Relaxed structures from a DFT study of interstitial H near the interface of SiO2 on Si(001) (model 2)

They can include metastable forms and reference structures, such as a clean host or a free molecule. Learned potentials proposed many of the starting structures, and made any amorphous part.

A periodic cell (H7O84Si167, net moment 1 μB), relaxed in r2SCAN:
258
Lattice="12.1738 0 0 0 12.1738 0 0.0833 -0.0539 29.9199" pbc="T T T"
H 12.135 8.089 0.014
Si 9.063 6.949 0.217
O 7.863 7.957 0.648
Si 7.003 10.753 0.558
Si 4.127 5.273 0.689
Si 0.932 0.415 0.822
O 8.576 5.576 0.916
H 3.513 1.251 1.086
Si 10.054 3.02 1.084
O 3.917 6.833 1.058
Si 11.169 7.74 1.09
O 2.041 11.425 1.133
Si 4.9 1.77 1.219
Si 0.015 4.11 1.222
Si 10.905 11.652 1.252
O 2.994 9.112 1.865
Si 7.323 8.844 1.951
Si 6.133 0.065 2.224
Si 8.731 4.596 2.232
Si 1.141 2.343 2.291
Si 4.734 3.765 2.378
Si 3.562 7.673 2.421
Si 11.009 9.66 2.444
Si 9.918 1.162 2.475
Si 12.066 6.072 2.473
Si 2.516 10.571 2.453
Si 6.742 4.276 3.535
Si 5.601 8.014 3.517
Si 7.93 0.665 3.633
Si 9.046 9.186 3.609
Si 4.346 11.505 3.623
Si 2.959 3.005 3.688
Si 1.816 6.683 3.702
Si 10.269 5.463 3.815
Si 0.643 10.225 3.825
Si 11.646 1.822 3.869
Si 6.128 6.129 4.892
Si 3.679 1.168 4.984
Si 7.308 2.481 4.988
Si 9.652 7.353 5.044
Si 4.944 9.722 5.021
Si 8.502 10.994 5.007
Si 2.396 4.843 5.054
Si 0.052 12.111 5.125
Si 10.968 3.664 5.157
Si 1.226 8.433 5.169
Si 4.295 5.482 6.312
Si 1.894 0.565 6.422
Si 5.491 1.832 6.357
Si 9.111 3.034 6.427
Si 7.863 6.702 6.397
Si 11.509 7.885 6.442
Si 3.107 9.097 6.406
Si 6.716 10.364 6.403
Si 10.341 11.541 6.404
Si 0.617 4.272 6.487
Si 6.105 0.012 7.743
Si 4.883 3.662 7.723
Si 9.741 1.195 7.762
Si 1.25 2.399 7.773
Si 8.504 4.875 7.765
Si 12.149 6.089 7.824
Si 3.68 7.271 7.75
Si 7.286 8.53 7.764
Si 10.945 9.729 7.782
Si 2.483 10.92 7.778
Si 7.927 0.582 9.117
Si 11.584 1.777 9.121
Si 3.069 3.036 9.119
Si 6.69 4.25 9.129
Si 1.838 6.713 9.129
Si 5.47 7.916 9.131
Si 9.114 9.118 9.124
Si 0.624 10.332 9.119
Si 4.297 11.569 9.122
Si 10.322 5.459 9.156
Si 3.669 1.2 10.494
Si 7.292 2.388 10.47
Si 10.945 3.598 10.469
Si 2.446 4.871 10.463
Si 6.099 6.099 10.479
Si 9.729 7.315 10.494
Si 1.227 8.534 10.512
Si 4.875 9.753 10.492
Si 8.531 10.942 10.494
Si 12.195 12.132 10.516
Si 9.12 2.959 11.821
Si 0.603 4.247 11.794
Si 4.275 5.479 11.823
Si 6.7 10.362 11.847
Si 1.861 0.558 11.878
Si 5.486 1.788 11.87
Si 7.913 6.727 11.857
Si 11.547 7.936 11.86
Si 3.048 9.18 11.869
Si 10.364 11.499 11.877
Si 1.252 2.435 13.14
Si 8.503 4.823 13.101
Si 12.122 6.066 13.135
Si 9.711 1.131 13.214
Si 4.906 3.654 13.181
Si 3.686 7.329 13.15
Si 7.352 8.595 13.228
Si 10.98 9.715 13.328
Si 6.034 12.12 13.266
Si 2.432 10.936 13.351
Si 1.798 6.731 14.391
Si 11.6 1.79 14.451
Si 3.084 3.031 14.503
Si 6.741 4.264 14.536
Si 10.271 5.427 14.475
Si 5.517 7.949 14.519
Si 7.868 0.513 14.602
Si 9.141 9.152 14.712
Si 0.601 10.335 14.77
Si 4.268 11.49 14.754
Si 2.538 4.968 15.699
Si 10.967 3.593 15.78
Si 6.353 6.196 15.827
Si 7.393 2.436 15.857
Si 9.402 7.104 15.891
Si 12.152 0.135 16.015
Si 3.669 1.273 15.962
Si 1.149 8.34 15.989
Si 4.854 9.558 16.124
Si 8.488 10.975 16.155
O 7.865 6.649 16.459
Si 0.605 4.471 16.955
Si 4.218 6.02 17.036
Si 10.099 0.27 17.24
Si 5.56 1.977 17.203
Si 9.347 2.593 17.18
Si 11.482 7.273 17.157
Si 1.798 0.897 17.341
Si 3.203 8.207 17.294
Si 6.749 9.946 17.543
O 12.127 5.838 17.623
O 5.298 3.31 18.104
H 2.165 11.948 18.244
O 6.022 0.839 18.266
Si 1.455 2.979 18.505
O 11.331 8.037 18.587
O 9.13 3.358 18.651
Si 4.252 4.388 18.704
O 2.972 8.507 18.91
Si 6.019 11.592 19.016
O 2.871 3.6 19.061
O 9.9 10.148 19.183
Si 7.265 8.39 19.358
Si 10.476 11.648 19.389
O 6.241 7.113 19.497
O 8.819 7.841 19.48
Si 10.23 8.633 19.578
O 4.522 11.354 19.619
O 0.467 2.873 19.801
O 12.048 11.657 19.86
O 4.864 4.92 20.112
Si 8.889 3.195 20.241
O 7.046 11.685 20.278
O 7.872 1.976 20.52
Si 2.933 8.316 20.511
Si 5.369 6.353 20.648
H 7.02 9.194 20.58
O 9.638 0.064 20.654
O 2.317 0.009 20.823
Si 8.108 0.459 21.027
O 10.295 2.867 20.975
O 8.244 4.497 20.975
O 4.06 7.251 21.014
O 1.439 7.899 20.998
O 10.961 8.676 21.024
Si 3.65 11.255 20.966
Si 11.876 2.697 21.194
O 3.236 9.723 21.23
Si 0.738 12.068 21.172
Si 12.181 7.897 21.736
O 0.143 1.262 21.797
O 11.69 6.356 21.795
O 6.306 6.002 21.937
O 4.551 11.71 22.224
O 0.111 3.806 22.297
Si 7.34 4.798 22.294
O 0.639 10.91 22.282
H 7.936 0.341 22.479
O 6.586 3.431 22.761
Si 11.973 5.245 22.908
O 0.096 8.574 23.244
O 8.259 5.246 23.565
Si 12.194 10.183 23.559
O 4.948 1.573 23.739
O 1.149 5.743 23.672
Si 4.577 0.008 23.756
O 10.688 10.733 23.777
O 10.833 5.296 24.038
Si 6.085 2.649 24.085
O 3.109 11.916 24.401
Si 9.414 4.798 24.609
O 5.665 11.4 24.644
O 9.53 3.185 24.713
O 8.169 10.66 24.739
O 7.297 1.881 24.853
O 6.313 8.882 24.949
O 0.939 10.46 24.877
O 5.622 6.352 24.96
Si 9.688 11.111 24.995
O 5.399 3.744 25.053
Si 1.644 5.349 25.123
O 3.216 5.348 25.119
O 9.642 0.551 25.192
H 0.755 7.427 25.305
Si 6.703 10.4 25.347
Si 8.814 1.928 25.435
Si 4.755 5.118 25.531
Si 2.366 10.977 25.474
O 0.939 4.039 25.705
Si 6.053 7.609 25.885
O 3.279 9.69 25.852
O 1.1 6.815 25.988
O 9.202 5.479 26.065
O 10.254 10.192 26.202
O 2.937 2.514 26.419
O 7.374 7.252 26.738
O 0.475 1.551 26.791
Si 1.412 2.887 26.787
O 4.834 7.905 26.912
O 2.139 11.741 26.876
O 8.784 2.236 27.013
O 6.661 10.532 26.976
H 3.659 2.554 27.059
O 4.75 5.171 27.137
Si 8.279 6.027 27.285
Si 3.733 9.015 27.262
O 11.965 8.542 27.458
Si 1.025 7.514 27.639
Si 11.052 9.927 27.565
Si 0.895 0.226 27.67
O 7.312 4.804 27.748
O 11.973 11.227 27.813
O 2.404 8.289 27.881
O 5.424 2.913 28.063
O 5.503 0.301 28.247
O 1.248 3.585 28.205
Si 5.784 4.497 28.172
O 4.397 10.072 28.289
Si 5.833 10.875 28.366
O 9.26 0.153 28.488
Si 8.875 1.728 28.534
O 0.92 6.169 28.491
O 9.163 6.593 28.517
O 9.962 9.803 28.757
Si 5.857 1.676 29.047
O 1.271 0.729 29.154
O 7.452 1.846 29.281
Si 1.33 4.753 29.302
O 9.89 2.651 29.382
O 5.51 5.117 29.623
Si 9.356 11.113 29.609
O 2.891 4.818 29.739

A periodic cell (H7O84Si167, net moment 1 μB), relaxed in r2SCAN:
258
Lattice="12.1738 0 0 0 12.1738 0 0.0833 -0.0539 29.9199" pbc="T T T"
H 12.094 8.167 0.035
Si 9.053 6.958 0.215
Si 7.031 10.764 0.583
Si 4.098 5.252 0.676
O 7.838 7.949 0.654
Si 0.933 0.407 0.836
O 8.578 5.57 0.895
O 3.835 6.808 1.038
H 3.512 1.257 1.079
Si 10.056 3.017 1.08
Si 11.153 7.753 1.094
O 2.045 11.419 1.137
Si 4.897 1.779 1.227
Si 0.017 4.098 1.225
Si 10.908 11.647 1.265
O 2.987 9.106 1.864
Si 7.312 8.838 1.96
Si 6.129 0.073 2.233
Si 8.728 4.598 2.219
Si 1.135 2.337 2.301
Si 4.73 3.773 2.381
Si 3.533 7.656 2.412
Si 9.912 1.162 2.474
Si 12.054 6.071 2.463
Si 10.988 9.656 2.464
Si 2.509 10.563 2.459
Si 6.742 4.28 3.53
Si 5.58 8.001 3.503
Si 7.927 0.668 3.639
Si 9.028 9.187 3.623
Si 4.339 11.501 3.626
Si 2.955 3.006 3.69
Si 1.795 6.68 3.706
Si 10.261 5.465 3.808
Si 0.632 10.222 3.83
Si 11.639 1.817 3.874
Si 6.122 6.128 4.889
Si 3.674 1.169 4.984
Si 7.304 2.486 4.987
Si 9.645 7.35 5.045
Si 4.935 9.713 5.015
Si 8.489 10.996 5.015
Si 2.388 4.843 5.054
Si 0.045 12.109 5.13
Si 10.961 3.665 5.152
Si 1.216 8.432 5.173
Si 4.288 5.483 6.31
Si 1.888 0.566 6.422
Si 5.487 1.834 6.355
Si 9.107 3.037 6.426
Si 7.855 6.703 6.397
Si 11.5 7.884 6.444
Si 3.099 9.096 6.405
Si 6.702 10.361 6.402
Si 10.332 11.54 6.407
Si 0.609 4.272 6.485
Si 6.096 0.013 7.74
Si 4.878 3.664 7.721
Si 3.676 7.272 7.749
Si 9.735 1.197 7.761
Si 1.245 2.401 7.772
Si 8.499 4.876 7.764
Si 12.144 6.089 7.824
Si 7.28 8.531 7.764
Si 10.938 9.729 7.784
Si 2.478 10.922 7.777
Si 7.92 0.582 9.113
Si 11.579 1.779 9.119
Si 3.065 3.039 9.117
Si 6.686 4.251 9.127
Si 1.834 6.715 9.127
Si 5.465 7.918 9.13
Si 9.107 9.119 9.125
Si 0.618 10.335 9.117
Si 4.291 11.572 9.12
Si 10.317 5.461 9.155
Si 3.665 1.205 10.492
Si 7.288 2.389 10.466
Si 10.941 3.601 10.467
Si 2.443 4.874 10.461
Si 6.097 6.101 10.476
Si 9.726 7.317 10.493
Si 1.224 8.537 10.51
Si 4.872 9.757 10.489
Si 8.527 10.946 10.492
Si 12.192 12.135 10.514
Si 9.115 2.961 11.816
Si 0.6 4.25 11.791
Si 4.274 5.481 11.819
Si 6.697 10.367 11.844
Si 1.857 0.565 11.875
Si 5.483 1.792 11.867
Si 7.91 6.729 11.854
Si 11.544 7.94 11.857
Si 3.045 9.185 11.864
Si 10.362 11.504 11.874
Si 1.25 2.441 13.139
Si 8.499 4.824 13.095
Si 12.122 6.071 13.132
Si 3.688 7.334 13.142
Si 9.71 1.136 13.212
Si 4.905 3.659 13.18
Si 7.351 8.6 13.222
Si 10.98 9.72 13.324
Si 2.431 10.943 13.345
Si 6.034 12.126 13.264
Si 11.599 1.796 14.45
Si 1.802 6.737 14.381
Si 3.082 3.038 14.501
Si 6.74 4.267 14.536
Si 10.268 5.428 14.467
Si 5.518 7.954 14.512
Si 7.868 0.519 14.601
Si 9.14 9.158 14.705
Si 4.266 11.5 14.748
Si 0.602 10.343 14.763
Si 2.538 4.979 15.695
Si 10.968 3.601 15.779
Si 6.353 6.202 15.822
Si 7.396 2.441 15.859
Si 9.401 7.108 15.878
Si 12.154 0.141 16.013
Si 3.669 1.281 15.959
Si 1.158 8.348 15.975
Si 4.856 9.568 16.112
Si 8.492 10.981 16.152
O 7.866 6.656 16.453
Si 0.603 4.488 16.951
Si 4.219 6.031 17.032
Si 11.486 7.287 17.129
Si 10.104 0.273 17.243
Si 5.559 1.985 17.201
Si 9.353 2.599 17.183
Si 1.797 0.91 17.339
Si 3.211 8.222 17.287
Si 6.748 9.954 17.535
O 12.124 5.857 17.617
O 5.3 3.321 18.098
H 2.162 11.966 18.246
O 6.012 0.849 18.27
Si 1.452 2.996 18.5
O 11.334 8.09 18.535
O 9.142 3.367 18.652
Si 4.253 4.398 18.699
O 3.003 8.543 18.902
Si 6.026 11.599 19.014
O 2.872 3.609 19.054
O 9.877 10.161 19.202
Si 7.273 8.389 19.336
O 8.825 7.832 19.427
Si 10.479 11.651 19.395
O 6.245 7.117 19.491
Si 10.228 8.637 19.548
O 4.533 11.351 19.628
O 0.462 2.893 19.79
O 12.05 11.645 19.872
O 4.864 4.928 20.108
Si 8.903 3.213 20.243
O 7.054 11.699 20.275
O 7.884 1.991 20.521
Si 2.938 8.326 20.499
Si 5.371 6.361 20.642
H 7.052 9.192 20.565
O 9.648 0.083 20.658
O 2.322 0.016 20.823
O 1.44 7.904 20.949
Si 8.116 0.474 21.023
O 10.304 2.896 20.986
O 8.245 4.513 20.97
O 4.068 7.268 21.007
O 10.956 8.643 20.989
Si 3.65 11.259 20.964
Si 11.89 2.731 21.198
O 3.239 9.728 21.247
Si 0.74 12.086 21.174
Si 12.185 7.877 21.704
O 0.149 1.285 21.782
O 11.714 6.338 21.787
O 6.304 6.009 21.937
O 4.553 11.722 22.23
O 0.147 3.818 22.301
Si 7.339 4.803 22.289
O 0.651 10.964 22.319
H 7.936 0.35 22.475
O 6.585 3.427 22.74
Si 12.008 5.255 22.936
O 0.101 8.589 23.179
Si 12.19 10.162 23.54
O 8.235 5.234 23.58
Si 4.597 0.057 23.744
O 4.936 1.617 23.748
O 1.139 5.774 23.718
O 10.692 10.714 23.8
O 10.811 5.27 24.006
Si 6.112 2.667 24.083
O 3.13 11.919 24.402
Si 9.413 4.786 24.604
O 9.516 3.168 24.724
O 5.661 11.43 24.655
O 7.301 1.84 24.822
O 8.166 10.577 24.762
O 0.969 10.424 24.862
O 3.236 5.218 24.99
O 5.577 6.386 24.978
O 6.106 8.949 25.008
Si 9.689 11.068 25.022
O 5.506 3.769 25.084
O 9.608 0.508 25.209
Si 1.65 5.388 25.182
H 4.1 9.498 25.186
Si 8.806 1.906 25.436
Si 6.696 10.43 25.378
Si 2.324 11.038 25.449
Si 4.732 5.102 25.505
O 1.003 3.956 25.616
O 3.397 9.708 25.836
Si 6.034 7.607 25.914
O 9.197 5.479 26.058
O 1.299 6.629 26.179
O 10.261 10.16 26.225
O 2.947 2.42 26.58
O 7.408 7.311 26.681
O 0.516 1.503 26.783
Si 1.411 2.887 26.778
O 2.159 11.647 26.908
O 8.757 2.216 27.014
O 4.837 7.894 26.991
O 6.657 10.559 26.999
O 4.698 5.168 27.117
H 3.665 2.666 27.176
Si 8.283 6.059 27.262
Si 3.753 8.971 27.427
O 11.971 8.477 27.466
Si 1.045 7.417 27.573
Si 11.085 9.857 27.573
Si 0.903 0.194 27.689
O 7.271 4.873 27.716
O 11.997 11.181 27.809
O 2.353 8.38 27.88
O 5.441 2.938 28.072
O 1.142 3.666 28.147
Si 5.756 4.532 28.157
O 5.502 0.324 28.26
O 4.41 10.103 28.336
Si 5.863 10.914 28.411
O 9.265 0.142 28.486
Si 8.877 1.716 28.537
O 9.141 6.623 28.508
O 0.942 6.267 28.707
O 9.98 9.785 28.765
Si 5.862 1.703 29.06
O 1.278 0.711 29.163
O 7.459 1.841 29.294
Si 1.313 4.767 29.308
O 9.896 2.64 29.376
O 5.485 5.153 29.608
Si 9.384 11.101 29.604
O 2.893 4.717 29.722

A periodic cell (H7O84Si167, charge +1), relaxed in HSE06:
258
Lattice="12.1738 0 0 0 12.1738 0 0.0833 -0.0539 29.9199" pbc="T T T"
H 12.071 8.156 0.059
Si 9.022 6.934 0.23
Si 7.025 10.747 0.577
Si 4.104 5.261 0.683
O 7.817 7.924 0.689
Si 0.927 0.413 0.839
O 8.574 5.563 0.952
Si 10.042 3.008 1.111
O 3.902 6.811 1.081
Si 11.125 7.742 1.109
H 3.517 1.231 1.164
Si 4.905 1.758 1.242
Si 12.174 4.093 1.237
O 2.039 11.432 1.156
Si 10.907 11.643 1.288
O 2.985 9.105 1.894
Si 7.303 8.838 1.97
Si 6.144 0.058 2.237
Si 1.126 2.341 2.309
Si 8.725 4.587 2.259
Si 4.741 3.764 2.377
Si 3.542 7.661 2.428
Si 9.916 1.151 2.503
Si 12.041 6.067 2.477
Si 10.985 9.647 2.481
Si 2.509 10.567 2.462
Si 5.581 8.009 3.532
Si 6.733 4.27 3.556
Si 9.025 9.188 3.637
Si 4.347 11.498 3.627
Si 7.927 0.662 3.656
Si 2.957 3.01 3.683
Si 1.791 6.679 3.705
Si 10.267 5.458 3.837
Si 0.633 10.22 3.834
Si 11.645 1.816 3.887
Si 6.127 6.128 4.909
Si 3.676 1.168 4.98
Si 7.304 2.477 5.007
Si 4.936 9.722 5.033
Si 8.489 10.994 5.031
Si 2.389 4.841 5.052
Si 9.636 7.351 5.056
Si 0.046 12.105 5.133
Si 10.97 3.657 5.17
Si 1.221 8.429 5.173
Si 4.288 5.479 6.312
Si 1.893 0.563 6.419
Si 5.483 1.828 6.359
Si 9.11 3.033 6.435
Si 7.854 6.703 6.413
Si 11.501 7.886 6.437
Si 3.101 9.093 6.409
Si 6.704 10.362 6.417
Si 10.336 11.538 6.409
Si 0.618 4.272 6.489
Si 6.096 0.013 7.746
Si 4.88 3.66 7.719
Si 3.68 7.271 7.748
Si 9.741 1.192 7.764
Si 1.252 2.398 7.771
Si 8.5 4.873 7.77
Si 12.144 6.089 7.819
Si 7.279 8.53 7.773
Si 10.939 9.726 7.783
Si 2.483 10.92 7.775
Si 7.924 0.584 9.111
Si 11.587 1.776 9.116
Si 3.068 3.035 9.116
Si 6.687 4.249 9.126
Si 1.835 6.713 9.12
Si 5.465 7.915 9.133
Si 9.11 9.117 9.124
Si 0.623 10.33 9.112
Si 4.292 11.569 9.122
Si 10.321 5.46 9.153
Si 3.671 1.201 10.489
Si 7.294 2.389 10.462
Si 10.948 3.597 10.458
Si 2.446 4.873 10.453
Si 6.101 6.098 10.476
Si 9.729 7.314 10.487
Si 1.229 8.533 10.502
Si 4.873 9.754 10.489
Si 8.531 10.944 10.485
Si 12.198 12.131 10.504
Si 9.124 2.958 11.807
Si 0.605 4.249 11.778
Si 4.275 5.481 11.813
Si 7.916 6.725 11.847
Si 11.549 7.936 11.846
Si 6.702 10.367 11.834
Si 1.862 0.56 11.866
Si 5.491 1.789 11.858
Si 3.047 9.18 11.861
Si 10.369 11.498 11.861
Si 1.255 2.439 13.12
Si 8.508 4.819 13.086
Si 12.126 6.067 13.119
Si 3.686 7.332 13.139
Si 9.719 1.13 13.196
Si 4.914 3.655 13.163
Si 7.359 8.599 13.205
Si 10.987 9.718 13.312
Si 2.434 10.937 13.338
Si 6.041 12.125 13.252
Si 11.608 1.789 14.428
Si 1.796 6.733 14.375
Si 3.09 3.032 14.474
Si 6.751 4.257 14.519
Si 10.281 5.42 14.456
Si 5.528 7.955 14.493
Si 7.88 0.516 14.582
Si 9.143 9.159 14.689
Si 4.272 11.497 14.73
Si 0.606 10.338 14.755
Si 2.549 4.968 15.668
Si 7.411 2.433 15.846
Si 10.979 3.587 15.759
Si 6.367 6.2 15.791
Si 3.674 1.281 15.934
Si 9.407 7.107 15.857
Si 12.168 0.143 15.991
Si 1.15 8.341 15.974
Si 4.866 9.566 16.09
Si 8.497 10.981 16.132
O 7.876 6.653 16.422
Si 0.622 4.457 16.928
Si 4.233 6.031 16.987
Si 11.485 7.256 17.136
Si 10.113 0.28 17.199
Si 5.565 1.983 17.174
Si 9.366 2.598 17.172
Si 3.22 8.212 17.247
Si 1.809 0.91 17.323
Si 6.748 9.974 17.519
O 12.134 5.823 17.574
O 5.325 3.347 18.025
H 2.185 11.963 18.222
O 5.98 0.863 18.268
Si 1.482 2.99 18.497
O 11.323 7.949 18.605
O 9.182 3.337 18.656
Si 4.281 4.406 18.654
O 3.014 8.502 18.868
O 2.91 3.609 19.003
Si 6.03 11.614 19.007
O 10.032 10.158 19.106
Si 7.248 8.43 19.347
Si 10.534 11.676 19.344
O 6.267 7.125 19.474
O 8.811 7.921 19.499
Si 10.247 8.646 19.547
O 4.557 11.342 19.647
O 0.552 2.904 19.831
O 12.105 11.737 19.814
O 4.892 4.928 20.059
O 7.095 11.702 20.23
Si 8.96 3.195 20.253
O 7.963 1.965 20.541
Si 2.99 8.305 20.46
O 9.687 0.028 20.624
Si 5.407 6.344 20.618
H 6.963 9.233 20.558
O 2.355 -0.005 20.858
O 1.483 7.861 20.929
Si 8.165 0.438 21.012
O 10.379 2.905 20.977
O 8.293 4.482 20.987
O 4.098 7.247 20.981
O 10.998 8.679 21.002
Si 3.684 11.235 20.988
Si 0.77 12.103 21.148
Si 11.956 2.739 21.222
O 3.229 9.705 21.205
Si 12.211 7.822 21.575
O 0.202 1.287 21.809
O 11.711 6.327 21.782
O 6.334 5.977 21.9
O 0.579 10.897 22.218
O 0.199 3.837 22.336
Si 7.347 4.764 22.285
O 4.577 11.644 22.258
H 7.992 0.274 22.458
O 6.581 3.396 22.712
Si 11.985 5.253 22.963
O 0.156 8.574 23.18
O 8.21 5.195 23.593
Si 12.209 10.293 23.568
O 4.971 1.551 23.715
Si 4.617 -0.011 23.778
O 1.039 5.923 23.78
H 0.532 7.965 23.845
O 10.689 10.702 23.806
O 10.759 5.284 23.98
Si 6.092 2.645 24.06
O 3.155 11.899 24.43
Si 9.383 4.772 24.625
O 9.544 3.166 24.746
O 5.719 11.408 24.666
O 7.308 1.887 24.832
O 0.999 10.458 24.829
O 8.192 10.588 24.797
O 5.414 3.75 25.006
O 3.182 5.266 24.977
O 5.559 6.36 24.953
O 6.272 8.879 24.975
Si 9.69 11.082 25.053
O 9.626 0.523 25.2
Si 1.615 5.456 25.226
Si 8.809 1.911 25.448
Si 6.708 10.374 25.387
Si 4.692 5.097 25.469
Si 2.403 10.989 25.515
O 0.924 4.04 25.625
Si 6.008 7.59 25.895
O 3.279 9.706 25.933
O 9.177 5.459 26.076
O 1.261 6.702 26.202
O 10.319 10.183 26.229
O 2.881 2.51 26.466
O 7.348 7.233 26.715
O 0.428 1.596 26.838
Si 1.357 2.946 26.764
O 4.82 7.89 26.948
O 2.1 11.792 26.866
O 8.768 2.2 27.027
O 6.666 10.524 27.01
H 3.588 2.593 27.112
O 4.676 5.122 27.081
Si 8.235 6.009 27.281
Si 3.722 8.992 27.335
O 12.015 8.54 27.515
Si 1.075 7.459 27.636
Si 11.11 9.901 27.604
Si 0.871 0.267 27.69
O 7.247 4.795 27.718
O 11.978 11.244 27.848
O 2.413 8.307 27.982
O 5.377 2.895 28.076
O 1.185 3.714 28.15
Si 5.716 4.486 28.13
O 5.489 0.279 28.284
O 4.423 10.044 28.348
Si 5.837 10.861 28.397
O 9.259 0.158 28.535
O 9.09 6.567 28.538
Si 8.852 1.723 28.556
O 0.89 6.276 28.729
O 9.986 9.807 28.775
Si 5.831 1.668 29.052
O 1.258 0.749 29.181
O 7.422 1.837 29.284
Si 1.292 4.795 29.327
O 9.844 2.655 29.419
O 5.447 5.119 29.577
Si 9.377 11.104 29.625
O 2.846 4.762 29.809
